Relaxed surfaces of Co7Al2Fe2B8 (I-4m2)

Miller indices refer to the conventional cell with roughly a = 2.9 Å, c = 38.0 Å. A slab's termination, or an adsorbate's site, needn't be the most stable one. Unless it was free, the lattice is the bulk crystal's, which may come from another functional.

A (114) slab (12 Al, 48 B, 42 Co and 12 Fe atoms, net moment 31.3 μB), relaxed in r2SCAN:
114
Lattice="4.1194 0 0 2.0597 19.3705 0 0 0 25.7393" pbc="T T F"
B 4.07 14.979 7.155
Fe 2.071 15.562 7.29
B 3.174 11.323 7.377
Co 5.241 11.75 7.521
B 4.028 7.588 7.608
Al 4.121 17.131 7.588
B 5.171 13.776 7.728
Co 1.979 8.008 7.759
Co 3.129 13.311 7.792
B 3.154 3.847 7.86
Co 1.076 4.279 7.92
B 2.077 10.023 7.916
Co 2.057 18.428 7.942
Co 4.097 9.576 8.009
Al 2.054 0.415 8.184
B 0.993 6.301 8.174
Co 3.089 5.83 8.289
B 2.076 2.607 8.449
Fe 4.096 2.031 8.512
B 2.032 14.518 9.097
B 5.168 10.842 9.297
Fe 4.111 15.121 9.3
Co 3.076 11.325 9.446
B 2.018 7.124 9.545
Al 2.055 16.722 9.633
Co 4.102 7.613 9.684
B 1.046 3.38 9.758
Co 5.137 12.876 9.78
B 3.085 13.323 9.877
Co 4.115 18.021 9.911
Co 3.077 3.854 9.953
Co 2.061 9.157 10.004
B 4.114 9.621 10.092
Co 1.002 5.435 10.201
Al 6.176 19.368 10.162
B 3.074 5.883 10.343
Fe 2.071 1.617 10.501
B 4.137 2.205 10.629
B 4.11 14.075 11.122
Fe 2.053 14.664 11.247
B 3.097 10.413 11.354
Co 5.152 10.873 11.435
B 4.112 6.698 11.588
Al 4.116 16.286 11.61
Co 2.056 7.162 11.662
B 3.108 2.989 11.845
Co 3.092 12.416 11.795
Co 1.047 3.455 11.915
B 5.151 12.866 11.894
Co 2.059 17.619 11.883
Co 4.119 8.71 12.025
B 2.06 9.17 12.13
Al 4.12 18.945 12.156
Co 3.106 5.004 12.268
B 1.039 5.462 12.362
Fe 4.126 1.199 12.502
B 2.063 1.787 12.623
B 2.063 13.642 13.116
Fe 4.126 14.229 13.238
B 5.158 9.967 13.377
Co 3.106 10.425 13.471
B 2.06 6.258 13.609
Al 2.06 15.854 13.583
Co 4.119 6.719 13.714
B 1.032 2.563 13.845
Co 5.167 11.974 13.824
Co 3.092 3.012 13.944
B 3.108 12.439 13.894
Co 4.118 17.18 13.857
Co 2.056 8.266 14.077
Al 2.056 18.513 14.13
B 4.112 8.73 14.151
Co 1.032 4.556 14.305
B 3.097 5.016 14.385
Fe 2.053 0.764 14.492
B 4.11 1.353 14.617
B 4.137 13.223 15.111
Fe 2.071 13.811 15.238
B 3.074 9.546 15.397
Co 5.121 9.994 15.538
B 4.114 5.808 15.647
Al 4.116 15.431 15.577
Co 2.061 6.271 15.735
Co 3.077 11.574 15.786
Co 2.055 16.778 15.828
B 3.085 2.105 15.862
Co 1.018 2.552 15.96
B 5.165 12.049 15.981
Co 4.102 7.816 16.055
Al 4.114 18.077 16.106
B 2.018 8.304 16.194
Co 3.076 4.103 16.294
Fe 4.111 0.308 16.44
B 1.049 4.587 16.442
B 2.032 0.911 16.642
Fe 4.096 13.397 17.227
B 2.076 12.821 17.29
Co 3.089 9.598 17.45
B 0.993 9.127 17.566
Al 2.054 15.014 17.556
Co 4.097 5.853 17.73
B 2.077 5.405 17.823
Co 5.196 11.149 17.819
Co 4.117 16.371 17.797
Co 3.129 2.117 17.947
B 3.154 11.581 17.879
B 1.052 1.653 18.011
Co 1.979 7.421 17.981
B 4.028 7.841 18.131
Co 1.122 3.679 18.218
Al 2.061 17.668 18.152
B 3.174 4.106 18.362
Fe 4.131 19.237 18.449
B 4.07 0.449 18.585

A (110) slab (10 Al, 40 B, 35 Co and 10 Fe atoms, net moment 28.6 μB), relaxed in r2SCAN:
95
Lattice="4.1194 0 0 -2.0597 18.9275 0 0 0 24.4384" pbc="T T F"
B 3.146 4.627 7.141
Co 1.061 5.092 7.127
B 0.989 7.09 7.122
Co 3.07 6.626 7.224
B 2.065 8.245 7.928
B 2.057 3.547 7.964
Co 0.056 8.667 8.129
B 0.102 10.68 8.14
Al -0.014 17.565 8.114
Al 2.038 1.349 8.156
Fe -0.042 2.991 8.157
Co 2.164 10.234 8.229
B -0.062 15.379 8.151
Fe 2.056 15.968 8.155
Co 2.041 18.901 8.197
B -0.989 11.853 8.923
B 1.029 14.313 8.965
B 1.023 4.545 9.102
Co 0.993 6.63 9.147
B 3.048 7.158 9.134
Co 1.033 12.248 9.135
Co -1.019 13.89 9.119
Co 3.05 5.057 9.216
B 2.101 10.755 10.114
B 2.017 15.321 10.141
Al -0.02 1.347 10.179
Fe 2.054 2.988 10.191
B 0.005 3.589 10.202
B -0.005 8.171 10.162
Co 2.038 8.624 10.166
Co 0.013 10.212 10.179
Fe -0.016 15.961 10.214
Al 2.041 17.585 10.202
Co -0.019 18.911 10.209
B 1.04 11.81 11.141
Co -1.004 12.257 11.122
Co 1.012 13.853 11.144
B 3.105 4.615 11.236
Co 1.051 5.078 11.206
Co 3.117 6.673 11.212
B 1.027 7.131 11.232
B -1.041 14.313 11.154
Co 2.061 10.266 12.143
Co 4.1 0 12.219
Al 2.039 1.349 12.202
Fe -0.014 3.011 12.241
B 2.043 3.601 12.224
B 2.081 8.18 12.217
B 0.021 10.747 12.221
B -0.016 15.326 12.214
Fe 2.046 15.916 12.198
Al -0.02 17.579 12.237
Co 0.001 8.661 12.296
B -1.033 11.797 13.207
Co 1.057 12.255 13.226
Co -1.009 13.849 13.232
B 1.045 14.312 13.203
B 1.019 4.614 13.284
Co 3.071 5.074 13.294
Co 1.056 6.67 13.317
B 3.099 7.117 13.297
Co 2.041 0.016 14.23
Al -0.018 1.342 14.236
Fe 2.044 2.966 14.225
B 2.064 15.338 14.236
Fe -0.006 15.94 14.248
B -0.042 3.607 14.297
B 0.041 8.173 14.324
Co 2.073 8.715 14.259
Co -0.022 10.304 14.273
B 2.055 10.756 14.276
Al 2.04 17.58 14.259
Co 0.991 13.871 15.222
Co 1.04 5.037 15.32
Co 3.093 6.679 15.303
B 0.989 11.769 15.304
Co -1.067 12.297 15.291
B -1.036 14.383 15.337
B 3.089 4.614 15.474
B 1.07 7.075 15.515
Co 4.101 0.026 16.241
Co 0.104 8.694 16.209
Al 2.046 1.363 16.324
Fe -0.004 2.96 16.284
B 1.998 3.548 16.287
B 2.162 8.248 16.299
Co 2.116 10.261 16.309
Fe 2.018 15.936 16.282
Al -0.021 17.579 16.282
B 0.005 10.682 16.511
B -0.003 15.38 16.475
Co 1.011 12.301 17.214
B -1.071 11.837 17.316
Co -0.998 13.836 17.311
B 1.087 14.301 17.298

A (112) slab (12 Al, 48 B, 42 Co and 12 Fe atoms, net moment 31.5 μB), relaxed in r2SCAN with the first 42 atoms held:
114
Lattice="4.1194 0 0 0 19.0392 0 0 0 26.0625" pbc="T T F"
Co 3.09 13.202 10.752
B 1.03 13.664 10.802
B 0 7.48 11.165
Co 2.06 7.954 11.217
Co 0 9.526 11.388
B 2.06 9.999 11.439
B 3.09 3.816 11.802
Co 1.03 4.277 11.853
B 2.06 14.557 11.935
Co 3.09 5.857 12.024
Fe 0 15.16 12.001
B 1.03 6.325 12.075
Al 2.06 16.804 12.18
Co 0 18.148 12.326
Al 2.06 0.453 12.472
B 1.03 10.932 12.577
Co 3.09 11.4 12.628
Fe 0 2.096 12.651
B 2.06 2.7 12.717
Co 1.03 12.98 12.8
B 3.09 13.441 12.85
B 2.06 7.257 13.213
Co 0 7.731 13.264
Co 2.06 9.303 13.435
B 0 9.777 13.487
B 1.03 3.593 13.85
Co 3.09 4.054 13.9
B 0 14.334 13.983
Fe 2.06 14.937 14.049
Co 1.03 5.634 14.072
B 3.09 6.102 14.123
Al 0 16.581 14.227
Co 2.06 17.925 14.374
Al 0 0.23 14.52
B 3.09 10.709 14.624
Fe 2.06 1.874 14.699
Co 1.03 11.177 14.675
B 0 2.477 14.764
Co 3.09 12.757 14.847
B 1.03 13.218 14.897
B 0 7.034 15.26
Co 2.06 7.508 15.312
B 4.094 7.936 7.116
Co 2.063 8.396 7.234
Co 0.09 9.922 7.399
B 2.15 10.395 7.383
B 3.18 4.254 7.76
Co 1.106 4.695 7.785
B 1.048 6.727 7.816
B 2.001 15.042 7.915
Co 3.137 6.271 7.968
Fe 0.002 15.629 7.985
Al 2.058 17.225 8.105
B 1.06 11.453 8.319
Co 4.115 18.551 8.329
Al 2.056 0.885 8.427
B 2.089 3.087 8.476
Co 3.097 11.832 8.539
Fe 4.109 2.521 8.597
B 3.093 13.901 8.619
Co 1.04 13.458 8.72
B 2.038 7.668 9.103
Co 4.115 8.175 9.198
Co 2.044 9.737 9.357
B 0.027 10.259 9.381
B 1.054 3.988 9.704
Co 3.083 4.482 9.834
Co 1.017 6.074 9.941
B 4.088 14.773 9.895
B 3.083 6.528 10.024
Fe 2.055 15.396 10.021
Al 4.116 17.027 10.183
Co 2.056 18.351 10.325
Al 4.117 0.672 10.443
B 3.092 11.171 10.513
Fe 2.068 2.315 10.618
Co 1.041 11.626 10.561
B 0.015 2.913 10.686
Co 4.093 9.092 15.522
B 2.041 9.545 15.551
B 3.088 3.362 15.905
Co 1.024 3.818 15.947
B 2.062 14.138 16.01
Co 3.081 5.394 16.099
Fe 4.114 14.73 16.074
B 1.061 5.896 16.19
Al 2.048 16.371 16.261
Co 4.111 17.727 16.376
Al 2.055 0.011 16.519
Fe 0 1.639 16.681
B 0.973 10.474 16.681
Co 3.043 11 16.712
B 2.039 2.26 16.814
Co 0.993 12.57 16.847
B 3.081 13.072 16.997
Co 0.012 7.262 17.337
B 2.103 6.847 17.471
Co 2.059 8.884 17.509
B 4.087 9.265 17.751
Co 3.142 3.6 17.977
B 1.062 3.145 18.095
Co 1.145 5.177 18.059
Fe 2.008 14.519 18.106
B 3.194 5.615 18.155
B 4.104 13.945 18.238
Al 4.101 16.155 18.273
Co 2.051 17.532 18.376
Co 0.969 10.797 18.643
Al 0.001 18.86 18.594
Fe 2.078 1.416 18.723
B 3.015 10.329 18.677
B 4.079 2.009 18.795
Co 3.089 12.315 18.891
B 1.061 12.778 18.946

A (001) slab (2 Al, 8 B, 7 Co and 2 Fe atoms, net moment 5.8 μB), relaxed in r2SCAN with the first 10 atoms held:
19
Lattice="2.9128 0 0 0 2.9128 0 0 0 31.4139" pbc="T T F"
Fe 1.456 1.456 11.427
B 0 0 12.034
B 1.456 0 13.044
Co 0 1.456 13.509
Co 1.456 0 15.098
B 0 1.456 15.568
B 0 0 16.618
Co 1.456 1.456 17.095
Co 0 0 18.676
B 1.456 1.456 19.153
Al 0 0 7.12
Co 1.456 1.456 8.353
Al 0 0 9.783
B 0 1.456 20.209
Co 1.456 0 20.673
Co 0 1.456 22.257
B 1.456 0 22.775
B 1.456 1.456 23.841
Fe 0 0 24.295

A (116) slab (12 Al, 48 B, 42 Co and 12 Fe atoms, net moment 33.8 μB), relaxed in r2SCAN with the first 41 atoms held:
114
Lattice="4.1194 0 0 0 19.9105 0 0 0 25.4684" pbc="T T F"
Co 2.06 16.715 10.566
B 1.03 1.518 11.022
Al 0 18 10.986
Co 3.09 1.959 11.166
B 2.06 5.235 11.152
Co 0 5.688 11.3
B 1.03 8.962 11.286
Co 3.09 9.41 11.432
B 2.06 12.641 11.403
Fe 2.06 19.571 11.499
Fe 0 13.218 11.592
B 0 0.238 11.688
Co 1.03 3.47 11.659
B 3.09 3.917 11.805
Co 2.06 7.191 11.791
B 0 7.644 11.939
Co 1.03 10.92 11.925
B 3.09 11.361 12.069
Al 2.06 14.79 12.105
Co 0 16.075 12.524
Al 2.06 17.36 12.944
B 3.09 0.879 12.98
Co 1.03 1.32 13.124
B 0 4.596 13.11
B 3.09 8.323 13.244
Co 2.06 5.049 13.258
Co 1.03 8.77 13.39
B 0 12.002 13.361
Fe 2.06 12.579 13.55
Fe 0 18.932 13.457
Co 3.09 2.831 13.617
B 2.06 19.509 13.646
Co 0 6.552 13.749
B 1.03 3.278 13.763
B 2.06 7.005 13.897
Co 3.09 10.281 13.883
B 1.03 10.722 14.027
Al 0 14.151 14.063
Co 2.06 15.436 14.482
B 1.03 0.24 14.938
Al 0 16.721 14.902
B 1.077 2.754 7.159
B 1.959 6.514 7.289
Al 4.115 19.147 7.261
Co 3.092 3.164 7.387
B 1.106 10.265 7.42
Co 4.017 6.918 7.483
B 4.114 1.433 7.553
Co 3.172 10.675 7.62
B 2.005 13.947 7.556
Fe 2.019 0.907 7.681
B 3.042 5.155 7.706
Co 1.021 4.711 7.762
B 0.011 8.913 7.825
Fe 0.009 14.518 7.79
Co 2.028 8.461 7.883
Co 1.064 12.214 8.014
B 3.108 12.684 7.996
Al 2.059 16.071 8.103
Co 4.114 17.23 8.685
B 3.112 2.098 9.027
Al 2.057 18.587 8.987
Co 1.014 2.593 9.233
B 4.076 5.852 9.161
Co 2.045 6.337 9.344
B 3.109 9.592 9.291
B 4.093 13.273 9.436
Co 1.018 10.068 9.473
Fe 0.007 0.278 9.567
B 2.07 0.84 9.745
Co 3.073 4.12 9.705
Fe 2.056 13.863 9.695
B 1.02 4.558 9.828
Co 0 7.846 9.825
B 2.054 8.299 9.958
Co 3.084 11.573 9.969
B 1.031 12.014 10.097
Al 4.119 15.401 10.222
Co 3.087 0.676 15.08
B 2.056 3.947 15.088
Co 4.118 4.398 15.218
B 1.018 7.685 15.218
B 2.071 11.37 15.305
Co 3.068 8.116 15.363
Fe 2.058 18.302 15.362
Fe 0.006 11.94 15.495
Co 1.026 2.186 15.567
B 4.098 18.885 15.611
Co 2.041 5.901 15.697
B 3.113 2.656 15.757
Co 1.027 9.651 15.821
B 4.076 6.379 15.877
Al 2.058 13.525 15.919
B 3.102 10.107 16.03
Co 4.116 14.862 16.511
Al 2.063 16.167 16.87
Co 1.064 0.059 17.024
B 3.115 19.505 17.039
B 0.02 3.336 17.213
Co 2.038 3.786 17.169
B 3.046 7.063 17.338
Co 1.023 7.522 17.28
Fe 0.011 17.695 17.32
Co 3.179 1.585 17.436
B 4.116 10.72 17.418
Fe 2.009 11.358 17.429
B 2.01 18.268 17.511
B 1.114 1.994 17.629
Co 4.039 5.322 17.555
Co 3.069 9.045 17.713
B 1.97 5.719 17.765
B 1.088 9.445 17.897
Al 4.073 12.856 17.926
Co 2.015 14.092 18.217
